Relaxed structures from a DFT study of gaseous InCl2(OSiMe3); name: dichloro(trimethylsiloxo)indium

They can include metastable forms and fragments. An ion may have rearranged or come apart. Learned potentials proposed many of the starting structures.

The neutral form of InCl2(OSiMe3) (3 C, 2 Cl, 9 H, 1 In, 1 O and 1 Si atoms, singlet), relaxed in ωB97X-D3(BJ):
17
pbc="F F F"
In -2.75 0.497 0.653
Cl -2.278 0.482 2.902
Cl -4.915 0.781 -0.024
C 0.385 -1.62 0.642
Si 0.255 -0.036 -0.343
C 1.122 -0.201 -1.983
C 0.972 1.375 0.652
O -1.342 0.274 -0.662
H -0.059 -2.467 0.095
H 1.438 -1.869 0.85
H -0.128 -1.529 1.615
H 0.688 -1.021 -2.576
H 1.031 0.727 -2.57
H 2.195 -0.411 -1.843
H 0.882 2.33 0.11
H 0.461 1.479 1.623
H 2.042 1.206 0.86

The cation of InCl2(OSiMe3) (3 C, 2 Cl, 9 H, 1 In, 1 O and 1 Si atoms, charge +1, doublet), relaxed in ωB97X-D3(BJ):
17
pbc="F F F"
In -2.966 0.587 0.705
Cl -2.141 0.795 2.813
Cl -4.982 0.579 -0.282
C 0.424 -1.651 0.696
Si 0.109 -0.231 -0.434
C 1.073 -0.1 -1.993
C 1.097 1.371 0.737
O -1.362 0.354 -0.486
H -0.024 -2.553 0.241
H 1.502 -1.838 0.816
H -0.031 -1.501 1.686
H 0.689 -0.875 -2.681
H 0.938 0.878 -2.477
H 2.143 -0.291 -1.827
H 0.917 2.227 0.079
H 0.504 1.302 1.658
H 2.109 0.947 0.748

The anion of InCl2(OSiMe3) (3 C, 2 Cl, 9 H, 1 In, 1 O and 1 Si atoms, charge -1, doublet), relaxed in ωB97X-D3(BJ):
17
pbc="F F F"
In -2.944 0.892 0.542
Cl -2.099 1.011 2.832
Cl -3.934 -1.313 0.239
C -0.046 -1.458 0.538
Si 0.15 0.195 -0.333
C 1.031 -0.111 -1.973
C 1.271 1.276 0.724
O -1.268 0.913 -0.624
H -0.709 -2.125 -0.035
H 0.93 -1.957 0.67
H -0.499 -1.317 1.533
H 0.429 -0.776 -2.614
H 1.179 0.838 -2.515
H 2.019 -0.579 -1.821
H 1.451 2.249 0.235
H 0.79 1.467 1.697
H 2.248 0.795 0.905

The neutral form of InCl(OSiMe3) (3 C, 1 Cl, 9 H, 1 In, 1 O and 1 Si atoms, doublet), relaxed in ωB97X-D3(BJ):
16
pbc="F F F"
In -1.299 0.511 2.933
Cl 0.306 -0.971 3.806
C -0.373 -1.651 -0.166
Si -0.229 0.214 -0.146
C -0.72 0.923 -1.802
C 1.531 0.69 0.272
O -1.258 0.841 0.987
H 0.289 -2.09 -0.93
H -1.404 -1.968 -0.391
H -0.085 -2.078 0.809
H -0.068 0.541 -2.604
H -1.759 0.654 -2.05
H -0.647 2.022 -1.795
H 1.649 1.785 0.311
H 2.236 0.301 -0.482
H 1.83 0.275 1.249

The cation of InCl(OSiMe3) (3 C, 1 Cl, 9 H, 1 In, 1 O and 1 Si atoms, charge +1, singlet), relaxed in ωB97X-D3(BJ):
16
pbc="F F F"
In -0.433 0.57 2.572
Cl 0.425 1.262 4.484
C -0.222 -1.893 -0.805
Si -0.341 -0.14 -0.246
C -0.855 1.062 -1.545
C 1.288 0.418 0.583
O -1.414 -0.039 1.076
H 0.488 -1.986 -1.642
H -1.204 -2.243 -1.16
H 0.106 -2.567 0.001
H -0.158 1.034 -2.398
H -1.856 0.804 -1.924
H -0.891 2.096 -1.168
H 1.293 1.472 0.941
H 2.111 0.408 -0.152
H 1.662 -0.259 1.382

The anion of InCl(OSiMe3) (3 C, 1 Cl, 9 H, 1 In, 1 O and 1 Si atoms, charge -1, singlet), relaxed in ωB97X-D3(BJ):
16
pbc="F F F"
In 1.631 2.393 2.052
Cl 0.366 3.638 0.189
C 0.15 -2.056 0.413
Si 0.166 -0.169 0.251
C -1.632 0.393 0.291
C 0.846 0.22 -1.463
O 1.049 0.469 1.434
H -0.275 -2.356 1.386
H -0.449 -2.529 -0.385
H 1.176 -2.458 0.357
H -2.224 -0.084 -0.509
H -2.096 0.14 1.26
H -1.678 1.486 0.161
H 0.243 -0.254 -2.257
H 0.842 1.31 -1.621
H 1.885 -0.14 -1.56
